Relaxed surfaces of ThC2Gd2I (P-3m1)

Miller indices refer to the conventional cell with roughly a = 3.8 Å, c = 10.6 Å. A slab's termination, or an adsorbate's site, needn't be the most stable one. Unless it was free, the lattice is the bulk crystal's, which may come from another functional.

A (0001) slab (4 C, 4 Gd, 2 I and 2 Th atoms, net moment 28.9 μB), relaxed in r2SCAN:
12
Lattice="3.8031 0 0 0 6.5871 0 0 0 26.2798" pbc="T T F"
I 0 0.029 7.933
Gd 0 2.154 10.33
Gd 1.902 5.529 10.292
C 1.902 1.104 11.51
C 0 4.391 11.507
Th 1.902 3.312 13.115
Th 0 6.569 13.164
C 0 2.189 14.77
C 1.902 5.49 14.773
Gd 1.902 1.14 15.95
Gd 0 4.352 15.988
I 1.902 3.265 18.347

A (01-12) slab (8 C, 8 Gd, 4 I and 4 Th atoms, net moment 58.8 μB), relaxed in r2SCAN:
24
Lattice="3.8031 0 0 0 12.5309 0 0 0 24.7935" pbc="T T F"
I 0 4.34 7.766
Gd 1.902 7.375 7.905
C 0 8.735 8.409
Th 1.902 10.811 8.387
C 0 0.012 8.595
Gd 1.902 1.698 8.586
Gd 0 8.973 10.756
I 1.902 6.218 10.871
C 1.902 10.562 10.886
C 1.902 2.022 10.956
Th 0 12.528 11.085
Gd 0 3.529 11.236
Gd 1.902 10.734 13.558
Th 1.902 1.734 13.709
C 0 12.241 13.838
C 0 3.7 13.908
I 0 8.044 13.923
Gd 1.902 5.289 14.038
Gd 0 0.033 16.208
C 1.902 1.72 16.199
Th 0 3.451 16.406
C 1.902 5.527 16.384
Gd 0 6.887 16.889
I 1.902 9.923 17.028

A (01-13) slab (10 C, 10 Gd, 5 I and 5 Th atoms, net moment 72.8 μB), relaxed in r2SCAN with the first 10 atoms held:
30
Lattice="3.8031 0 0 -1.9015 14.5348 0 0 0 26.7983" pbc="T T F"
I 1.902 10.626 11.742
C 1.902 6.425 12.642
Gd 0 8.041 12.641
Th 0 4.478 12.95
Gd 0 0.915 13.258
C 1.902 2.531 13.257
I 0 12.865 14.157
C 0 8.664 15.057
Gd 1.902 10.28 15.057
Th 1.902 6.717 15.365
Gd 0 3.551 7.919
C 1.902 1.817 8.164
Th 0 0.107 8.262
Gd 1.902 11.13 8.543
C 0 12.571 8.689
I 0 8.304 8.923
Gd 1.902 5.815 10.167
C 0 4.204 10.25
Th 1.902 2.299 10.628
C 0 0.294 10.771
Gd 0 13.255 10.934
Gd 1.902 3.175 15.802
C 0 4.78 15.753
I 0 0.607 16.818
C 1.901 11.003 17.289
Gd 0 12.439 17.353
Th 0 8.923 17.684
C 1.902 7.26 17.796
Gd 0 5.503 18.079
I 1.902 3.318 19.239

A (01-11) slab (8 C, 8 Gd, 4 I and 4 Th atoms, net moment 58.6 μB), relaxed in r2SCAN with the first 9 atoms held:
24
Lattice="3.8031 0 0 -1.9015 11.157 0 0 0 27.8984" pbc="T T F"
C 1.902 10.241 11.965
Th 1.902 0.972 12.53
C 0 2.86 13.096
Gd 1.902 4.317 13.795
I 0 7.037 14.104
Gd 1.902 9.757 14.412
C 1.902 0.056 15.111
Th 0 1.945 15.677
C 1.902 3.833 16.243
I 0 6.229 6.468
Gd 1.902 8.038 8.121
C 0 9.304 9.038
Th 0 0.037 9.502
C 1.902 1.676 10.163
I 1.902 5.989 10.583
Gd 0 3.257 10.65
Gd 0 8.76 11.31
Gd 0 5.311 16.898
Gd 0 10.801 17.534
I 1.902 8.083 17.729
C 0 1.216 18.049
Th 1.902 2.854 18.677
C 0 4.782 19.214
Gd 1.902 5.907 20.104

A (11-22) slab (12 C, 12 Gd, 6 I and 6 Th atoms, net moment 88.1 μB), relaxed in r2SCAN:
36
Lattice="6.5871 0 0 0 11.3179 0 0 0 26.4718" pbc="T T F"
Gd 2.631 7.889 7.85
I 3.375 4.843 8.108
C 4.574 8.6 8.778
Th 0.001 10.119 8.912
Gd 3.975 1.245 9.612
Gd 5.597 6.767 9.626
C 2.02 0.056 9.832
C 1.188 8.045 9.837
I 0.025 3.76 10.257
Th 3.298 9.458 10.724
C 5.394 11.063 10.99
Gd 2.255 6.122 11.231
Gd 0.935 0.84 11.643
C 4.432 7.158 11.859
I 3.318 3.111 12.155
Th 0.005 8.773 12.435
Gd 5.584 5.409 13.07
C 2.15 10.296 13.129
C 1.144 6.589 13.343
Gd 4.297 0.158 13.402
Th 3.289 8.112 14.037
I 6.562 2.457 14.317
C 5.449 9.728 14.613
Gd 2.359 4.727 14.829
Gd 1.039 10.763 15.241
C 4.487 5.822 15.482
Th 6.583 7.427 15.748
I 3.269 1.807 16.215
C 1.274 5.512 16.64
C 2.106 8.84 16.635
Gd 4.284 10.118 16.846
Gd 5.906 4.322 16.86
Th 3.293 6.766 17.559
C 5.307 8.285 17.694
I 6.506 0.724 18.364
Gd 0.662 8.996 18.622
